Relaxed structures from a DFT study of Cu on Ga's site at the As core of the 90° Shockley partial in GaAs (F-43m)

They can include metastable forms and reference structures, such as a clean host or a free molecule. Learned potentials proposed many of the starting structures, and made any amorphous part.

The defect in the dipole's cell (As288CuGa287, charge -3, net moment 1 μB), relaxed in r2SCAN:
576
Lattice="19.6274 -19.6999 0.0151 21.968 19.6999 -0.0305 0 0 16.0337" pbc="T T T"
As 20.431 -16.827 0.025
Ga 22.717 -15.997 0.02
As 15.669 -13.543 0.015
As 22.622 -13.538 0.012
Ga 17.985 -12.72 0.017
As 10.979 -10.251 0.025
As 17.963 -10.255 0.011
Ga 20.282 -9.437 0.007
As 20.321 -6.977 0.005
Ga 22.64 -6.151 -0.002
Ga 29.52 -6.169 0.005
Ga 8.596 -6.114 0.021
Ga 15.699 -6.139 0.002
As 36.227 -3.792 -0.01
As 8.504 -3.657 0.022
As 22.765 -3.692 -0.006
Ga 3.813 -2.867 0.026
Ga 18.188 -2.867 -0.001
As 18.53 -0.423 -0.001
As 35.419 2.797 -0.006
As 21.144 2.87 -0.008
Ga 30.626 3.618 0.007
Ga 23.482 3.702 -0.014
Ga 37.716 3.688 -0.003
Ga 16.643 3.756 -0.004
As 30.597 6.114 0.026
As 16.712 6.19 0
As 23.588 6.159 -0.006
Ga 19.007 6.995 -0.005
Ga 25.924 6.968 -0.004
Ga 32.936 6.952 -0.006
As 19.024 9.44 0.001
As 25.951 9.434 -0.002
Ga 14.43 10.223 0.016
Ga 21.323 10.263 -0.004
Ga 28.277 10.262 0.008
As 21.283 12.715 -0.002
As 28.247 12.728 -0.003
Ga 16.687 13.479 -0.007
Ga 23.585 13.54 -0.005
As 23.479 15.994 -0.007
Ga 18.845 16.801 -0.008
As 3.47 -0.415 0.099
Ga 1.133 0.414 0.053
Ga 7.911 0.4 0.062
As 14.402 12.655 0.051
Ga 31.912 -2.92 0.183
Ga 13.888 0.622 0.269
As 32.487 -0.538 0.6
Ga 11.644 0.613 1.304
As 34.72 -0.617 1.773
Ga 12.177 -6.049 1.946
As 12.24 -3.565 1.854
As 28.791 -0.467 1.908
Ga 24.332 0.42 1.919
As 10.97 2.935 1.895
Ga 8.703 7.018 1.943
As 16.969 -16.825 2.021
Ga 19.269 -15.994 2.026
As 19.162 -13.538 2.018
As 26.045 -13.503 1.99
Ga 14.457 -12.758 2.019
Ga 21.466 -12.718 2.013
As 14.461 -10.268 2.012
As 21.436 -10.261 2.008
As 28.307 -10.253 1.984
Ga 30.617 -9.494 1.994
Ga 9.818 -9.39 2.031
Ga 16.793 -9.438 2.017
Ga 23.738 -9.431 2.005
As 30.609 -7.073 1.996
As 16.836 -6.967 2.02
As 23.77 -6.98 2
As 9.828 -6.895 2.021
Ga 19.173 -6.154 2.01
Ga 26.077 -6.166 1.991
As 5.029 -3.67 2.037
As 19.303 -3.693 2.014
As 26.173 -3.714 1.982
Ga 35.109 -3.023 2.015
Ga 21.642 -2.858 1.994
Ga 28.484 -2.919 1.98
Ga 14.682 -2.807 1.98
As 21.97 -0.411 1.981
Ga 17.499 0.413 2.029
Ga 39.265 0.417 1.995
As 4.238 2.872 2.008
As 17.717 2.871 2.001
As 24.642 2.869 1.98
Ga 34.133 3.537 1.995
Ga 20.023 3.699 2
Ga 27.028 3.653 1.976
Ga 6.49 3.756 1.965
Ga 13.213 3.825 1.967
As 27.095 6.131 1.994
As 34.094 6.057 1.993
As 13.271 6.242 1.997
As 20.13 6.155 2.001
Ga 29.444 6.948 2.03
Ga 15.576 6.993 2.005
Ga 22.443 6.983 2
As 15.581 9.425 2.017
As 22.475 9.442 2.002
As 29.462 9.438 2.015
Ga 17.871 10.248 2.008
Ga 24.792 10.267 2.002
As 17.829 12.69 2.011
As 24.764 12.729 2.002
Ga 20.113 13.526 2.002
Ga 27.081 13.569 2.007
As 20.004 15.975 1.997
Ga 22.281 16.815 1.994
As 21.963 19.271 2.004
Ga 32.896 -6.282 2.099
Ga 7.348 -2.791 2.071
As 15.21 -0.397 2.06
Ga 4.661 0.424 2.081
As 31.693 2.754 2.093
As 32.854 -3.865 2.199
As 7.043 -0.336 2.211
Ga 31.086 0.327 2.361
As 11.755 -0.358 3.634
Ga 11.191 -2.748 3.915
As 38.077 -0.432 3.946
Ga 27.666 0.389 3.881
Ga 35.673 0.382 3.91
Ga 9.858 3.806 3.925
As 9.846 6.236 3.94
As 20.433 -16.827 4.029
Ga 22.722 -15.998 4.028
As 15.666 -13.554 4.021
As 22.614 -13.546 4.018
Ga 17.985 -12.728 4.02
Ga 24.904 -12.721 4.009
As 10.98 -10.267 4.029
As 17.965 -10.265 4.016
As 24.863 -10.275 4.006
Ga 27.159 -9.472 3.994
Ga 13.3 -9.394 4.008
Ga 20.282 -9.444 4.012
As 20.324 -6.986 4.008
As 27.158 -7.042 3.997
As 13.321 -6.9 3.986
Ga 29.469 -6.322 3.999
Ga 22.638 -6.154 4.002
Ga 15.677 -6.111 4.022
Ga 8.675 -6.002 4.032
As 29.457 -3.912 3.979
As 36.225 -3.763 4.047
As 22.759 -3.699 3.994
As 15.776 -3.643 4.03
As 8.702 -3.493 4.037
Ga 3.784 -2.876 4.027
Ga 25.078 -2.875 3.982
Ga 18.159 -2.849 4.015
As 3.447 -0.421 4.028
As 25.352 -0.423 3.961
Ga 1.123 0.415 4.014
Ga 14.053 0.399 4.046
Ga 20.871 0.418 4.017
As 28.157 2.82 4.01
As 35.403 2.839 3.996
As 14.285 2.873 3.955
As 21.158 2.87 3.999
As 7.575 3 3.994
Ga 16.581 3.688 3.999
Ga 23.497 3.696 3.989
Ga 37.733 3.68 3.988
As 16.682 6.142 4.008
As 23.601 6.16 3.998
Ga 32.942 6.93 4.006
Ga 12.137 7.025 3.999
Ga 18.983 6.965 4.004
Ga 25.938 6.978 3.996
As 12.129 9.448 4.003
As 19.011 9.417 4.009
As 25.974 9.452 4.001
Ga 14.44 10.204 4.031
Ga 21.31 10.251 4.006
Ga 28.305 10.301 4.012
As 21.271 12.705 4.006
As 28.308 12.787 4.005
Ga 16.684 13.494 4.024
Ga 23.572 13.531 4.002
As 23.458 15.985 3.998
Ga 18.841 16.817 3.995
As 18.52 -0.406 4.073
Ga 30.59 3.598 4.095
As 30.596 6.094 4.059
As 14.419 12.626 4.068
Ga 31.678 -3.039 4.2
Ga 8.078 0.612 4.295
As 31.139 -0.639 4.678
Ga 10.313 0.605 5.33
As 28.855 -0.631 5.752
As 10.943 2.929 5.907
As 16.948 -16.831 6.031
Ga 19.256 -16.006 6.031
As 19.152 -13.547 6.029
As 26.041 -13.503 6.026
Ga 14.498 -12.717 6.027
Ga 21.458 -12.728 6.024
As 21.425 -10.271 6.019
As 28.306 -10.259 5.998
As 14.479 -10.242 6.011
Ga 30.609 -9.475 6.023
Ga 9.82 -9.401 6.034
Ga 16.808 -9.43 6.019
Ga 23.726 -9.445 6.009
As 30.598 -7.053 6.029
As 16.85 -6.967 6.011
As 23.75 -6.996 6.009
As 9.828 -6.905 6.033
Ga 19.183 -6.154 6.012
Ga 26.057 -6.202 6.004
Ga 12.173 -6.054 6.011
As 26.12 -3.758 5.998
As 5.002 -3.698 6.021
As 19.314 -3.698 6.006
As 12.228 -3.564 6.007
Ga 28.425 -3.032 5.972
Ga 21.653 -2.866 6.003
Ga 35.056 -2.919 6.034
Ga 7.307 -2.81 6.019
As 34.755 -0.462 5.981
As 21.985 -0.42 6.01
Ga 24.31 0.429 5.988
Ga 39.233 0.408 5.963
As 4.231 2.876 6.021
As 17.696 2.866 6.009
As 24.628 2.876 6.002
Ga 13.233 3.721 5.969
Ga 20.017 3.686 6
Ga 26.996 3.683 5.994
Ga 34.231 3.663 6.044
Ga 6.494 3.757 6.022
As 20.126 6.145 6.006
As 34.148 6.137 6.016
As 13.258 6.169 5.988
As 27.085 6.15 6.009
Ga 8.706 7.006 5.961
Ga 15.557 6.967 6.014
Ga 22.441 6.972 6.001
Ga 29.434 6.96 6.044
As 15.574 9.406 6.035
As 22.472 9.431 6.006
As 29.458 9.445 6.022
Ga 17.867 10.234 6.014
Ga 24.788 10.253 6.004
As 17.832 12.678 6.02
As 24.754 12.713 6.003
Ga 20.112 13.533 6.008
Ga 27.067 13.548 6.001
As 20.003 15.988 6.004
Ga 22.283 16.825 6.001
As 21.973 19.284 5.985
Ga 32.896 -6.277 6.08
As 32.847 -3.857 6.148
Ga 14.639 -2.78 6.057
As 6.756 -0.399 6.097
Ga 4.475 0.413 6.062
Ga 17.323 0.421 6.069
As 31.896 2.821 6.121
As 14.928 -0.329 6.197
Ga 32.464 0.415 6.411
As 10.203 -0.384 7.638
Ga 10.815 -2.773 7.915
As 25.5 -0.424 7.932
Ga 27.909 0.398 7.893
Ga 9.872 3.777 7.927
As 20.424 -16.829 8.039
Ga 22.712 -16.001 8.034
As 15.67 -13.544 8.038
As 22.616 -13.543 8.028
Ga 17.986 -12.72 8.036
Ga 24.897 -12.683 8.018
As 10.98 -10.262 8.043
As 17.962 -10.256 8.029
As 24.869 -10.243 8.016
Ga 13.31 -9.423 8.021
Ga 20.281 -9.438 8.025
Ga 27.173 -9.443 8.002
As 20.319 -6.978 8.022
As 27.185 -7.004 8.011
As 13.352 -6.945 7.994
Ga 22.638 -6.153 8.017
Ga 29.487 -6.215 8.03
Ga 8.596 -6.116 8.037
Ga 15.7 -6.142 8.019
As 29.523 -3.78 8.016
As 36.205 -3.763 8.028
As 8.505 -3.658 8.038
As 15.829 -3.684 8.012
As 22.761 -3.695 8.013
Ga 3.811 -2.865 8.037
Ga 18.19 -2.869 8.015
Ga 25.085 -2.864 8.004
As 18.532 -0.424 8.013
As 38.202 -0.435 7.996
Ga 35.865 0.343 8.013
Ga 1.115 0.411 8.048
Ga 20.855 0.419 7.995
As 28.195 2.845 7.976
As 35.43 2.807 8.038
As 7.629 2.882 8.002
As 21.145 2.868 8.008
As 14.36 3.004 8.006
Ga 23.482 3.7 8.005
Ga 37.732 3.689 8.023
Ga 16.643 3.755 8.014
As 30.604 6.094 8.044
As 9.841 6.21 7.961
As 16.712 6.19 8.02
As 23.588 6.158 8.01
Ga 32.943 6.938 8.031
Ga 12.139 6.991 7.99
Ga 19.007 6.994 8.012
Ga 25.923 6.967 8.016
As 12.133 9.418 7.999
As 19.025 9.438 8.017
As 25.951 9.433 8.014
Ga 14.43 10.223 8.037
Ga 21.323 10.265 8.01
Ga 28.277 10.261 8.025
As 21.282 12.717 8.01
As 28.247 12.727 8.012
Ga 16.675 13.499 8.015
Ga 23.584 13.542 8.008
As 23.478 15.996 8.002
Ga 18.833 16.806 8.009
As 3.458 -0.414 8.102
Ga 7.912 0.4 8.077
Ga 30.613 3.595 8.103
As 14.397 12.656 8.079
Ga 31.815 -2.998 8.184
Ga 13.887 0.622 8.286
As 32.276 -0.648 8.588
Ga 11.644 0.614 9.321
As 12.24 -3.566 9.87
Ga 24.328 0.419 9.943
As 10.97 2.935 9.913
As 16.967 -16.828 10.049
Ga 19.265 -15.997 10.045
As 19.162 -13.54 10.037
As 26.045 -13.504 10.007
Ga 14.457 -12.761 10.046
Ga 21.465 -12.72 10.031
As 14.462 -10.27 10.032
As 21.433 -10.264 10.026
As 28.307 -10.252 10.002
Ga 30.618 -9.49 10.015
Ga 9.819 -9.392 10.05
Ga 16.793 -9.439 10.036
Ga 23.735 -9.434 10.024
As 30.61 -7.069 10.019
As 16.836 -6.967 10.038
As 23.763 -6.984 10.02
As 9.829 -6.896 10.036
Ga 19.173 -6.154 10.029
Ga 26.07 -6.173 10.015
Ga 12.177 -6.05 9.963
As 5.027 -3.668 10.049
As 19.303 -3.693 10.032
As 26.161 -3.722 10.01
Ga 21.643 -2.86 10.015
Ga 28.468 -2.928 10.025
Ga 35.102 -2.92 10.047
Ga 14.683 -2.807 9.996
As 28.763 -0.479 9.968
As 34.692 -0.522 9.951
As 21.966 -0.412 9.997
Ga 17.5 0.412 10.045
Ga 39.283 0.414 10.011
As 4.236 2.872 10.023
As 17.718 2.87 10.018
As 24.643 2.868 9.997
Ga 20.024 3.698 10.016
Ga 27.028 3.654 10.014
Ga 6.488 3.755 9.981
Ga 13.212 3.826 9.984
As 34.098 6.048 10.028
As 27.095 6.132 10.012
As 13.271 6.244 10.015
As 20.131 6.153 10.016
Ga 8.702 7.019 9.961
Ga 15.575 6.996 10.024
Ga 22.443 6.984 10.016
As 15.58 9.429 10.038
As 22.475 9.442 10.017
As 29.463 9.434 10.027
Ga 17.87 10.251 10.02
Ga 24.791 10.268 10.018
As 17.829 12.693 10.02
As 24.763 12.73 10.016
Ga 20.114 13.528 10.014
Ga 27.08 13.57 10.02
As 20.007 15.975 10.006
Ga 22.283 16.814 10.003
As 21.976 19.271 10.008
Ga 32.89 -6.244 10.12
Ga 7.346 -2.79 10.085
As 15.21 -0.397 10.075
Ga 4.654 0.424 10.089
As 31.708 2.732 10.147
Ga 34.149 3.521 10.059
Ga 29.446 6.942 10.053
As 32.854 -3.827 10.211
As 7.038 -0.335 10.223
Ga 31.051 0.31 10.459
As 11.755 -0.358 11.65
Ga 11.19 -2.747 11.931
Ga 27.644 0.395 11.93
Ga 9.857 3.808 11.943
As 20.432 -16.828 12.047
Ga 22.721 -15.998 12.045
As 15.672 -13.551 12.045
As 22.615 -13.546 12.035
Ga 17.986 -12.725 12.039
Ga 24.905 -12.72 12.026
As 10.98 -10.263 12.046
As 17.967 -10.263 12.035
As 24.865 -10.273 12.024
Ga 27.161 -9.467 12.011
Ga 13.3 -9.391 12.027
Ga 20.283 -9.443 12.03
As 20.324 -6.985 12.028
As 27.164 -7.037 12.017
As 13.322 -6.898 12.003
Ga 29.474 -6.301 12.019
Ga 22.637 -6.153 12.023
Ga 15.677 -6.109 12.039
Ga 8.674 -6 12.047
As 29.488 -3.896 12.007
As 36.241 -3.761 12.041
As 22.758 -3.699 12.017
As 15.775 -3.642 12.047
Ga 3.783 -2.877 12.042
Ga 25.077 -2.875 12.012
Ga 18.158 -2.849 12.033
As 3.452 -0.421 12.042
As 25.337 -0.423 11.986
As 38.192 -0.434 12.002
Ga 1.131 0.415 12.026
Ga 20.87 0.419 12.035
Ga 35.818 0.359 11.974
As 28.169 2.823 12.03
As 14.285 2.873 11.972
As 21.157 2.87 12.016
As 7.574 3.001 12.01
Ga 16.582 3.688 12.015
Ga 23.496 3.696 12.007
Ga 37.719 3.681 12.019
As 16.682 6.142 12.024
As 9.847 6.238 11.957
As 23.602 6.161 12.013
Ga 32.939 6.934 12.035
Ga 12.138 7.029 12.017
Ga 18.984 6.966 12.019
Ga 25.938 6.98 12.014
As 19.011 9.417 12.021
As 12.131 9.452 12.022
As 25.973 9.455 12.017
Ga 14.438 10.224 12.047
Ga 21.31 10.252 12.021
Ga 28.305 10.302 12.025
As 21.272 12.705 12.019
As 28.307 12.788 12.018
Ga 16.688 13.506 12.03
Ga 23.572 13.532 12.017
As 23.458 15.985 12.012
Ga 18.86 16.816 12.014
As 8.7 -3.491 12.052
As 18.519 -0.406 12.09
Ga 14.054 0.399 12.062
As 35.414 2.817 12.056
As 30.595 6.095 12.072
As 14.418 12.647 12.083
Ga 31.689 -2.936 12.21
Ga 30.625 3.596 12.177
Ga 8.073 0.612 12.31
As 31.292 -0.553 12.807
Ga 10.311 0.604 13.345
As 28.894 -0.614 13.75
As 34.747 -0.483 13.948
As 10.942 2.928 13.923
As 19.157 -13.544 14.046
As 26.044 -13.501 14.043
Ga 14.486 -12.714 14.042
Ga 21.461 -12.725 14.042
As 21.429 -10.268 14.037
As 28.311 -10.252 14.015
As 14.48 -10.239 14.028
Ga 30.613 -9.462 14.041
Ga 9.819 -9.394 14.049
Ga 16.807 -9.427 14.036
Ga 23.73 -9.44 14.026
As 16.85 -6.965 14.029
As 23.757 -6.992 14.027
As 30.612 -7.038 14.043
As 9.827 -6.899 14.049
Ga 19.183 -6.153 14.03
Ga 26.064 -6.193 14.022
Ga 12.173 -6.051 14.027
As 26.142 -3.752 14.019
As 5 -3.698 14.038
As 19.312 -3.697 14.024
As 12.227 -3.562 14.024
Ga 28.444 -2.997 13.986
Ga 21.65 -2.865 14.023
Ga 35.105 -2.89 14.027
Ga 7.306 -2.81 14.036
As 21.979 -0.419 14.031
Ga 24.301 0.431 14.011
Ga 39.31 0.409 14
As 4.231 2.877 14.038
As 17.696 2.867 14.025
As 24.626 2.878 14.018
Ga 13.232 3.72 13.985
Ga 20.017 3.687 14.017
Ga 26.996 3.684 14.006
Ga 6.494 3.758 14.039
As 20.126 6.147 14.022
As 34.146 6.131 14.034
As 13.258 6.168 14.004
As 27.086 6.154 14.024
Ga 8.708 7.011 13.979
Ga 15.556 6.97 14.028
Ga 22.441 6.973 14.017
As 15.574 9.41 14.046
As 22.472 9.432 14.023
As 29.457 9.452 14.036
Ga 17.869 10.233 14.026
Ga 24.788 10.254 14.021
As 17.837 12.673 14.025
As 24.752 12.714 14.02
Ga 20.117 13.529 14.026
Ga 27.067 13.548 14.017
As 20.014 15.979 14.022
Ga 22.292 16.821 14.023
As 22.027 19.282 14.021
As 16.956 -16.834 14.055
Ga 19.256 -16.004 14.052
Ga 32.902 -6.232 14.096
Ga 14.638 -2.779 14.073
As 6.754 -0.399 14.116
Ga 4.472 0.413 14.082
Ga 17.323 0.421 14.086
As 31.868 2.72 14.139
Ga 34.148 3.638 14.054
Ga 29.435 6.969 14.054
As 32.878 -3.815 14.15
As 14.929 -0.328 14.214
Cu 32.624 0.458 14.458
As 10.202 -0.384 15.654
Ga 10.814 -2.772 15.932
As 25.506 -0.418 15.947
Ga 35.903 0.342 15.886
Ga 27.923 0.399 15.851
Ga 9.872 3.776 15.943
Ga 24.903 -12.674 16.035
As 24.88 -10.231 16.032
Ga 13.309 -9.418 16.034
Ga 27.186 -9.423 16.018
As 27.212 -6.979 16.025
As 13.352 -6.941 16.01
As 15.828 -3.682 16.029
As 29.597 -3.72 16.023
Ga 25.089 -2.856 16.012
As 38.233 -0.441 16.009
Ga 20.852 0.421 16.015
As 28.199 2.849 15.984
As 7.629 2.882 16.019
As 14.36 3.004 16.023
As 9.841 6.21 15.977
Ga 12.139 6.99 16.005
As 12.134 9.418 16.014
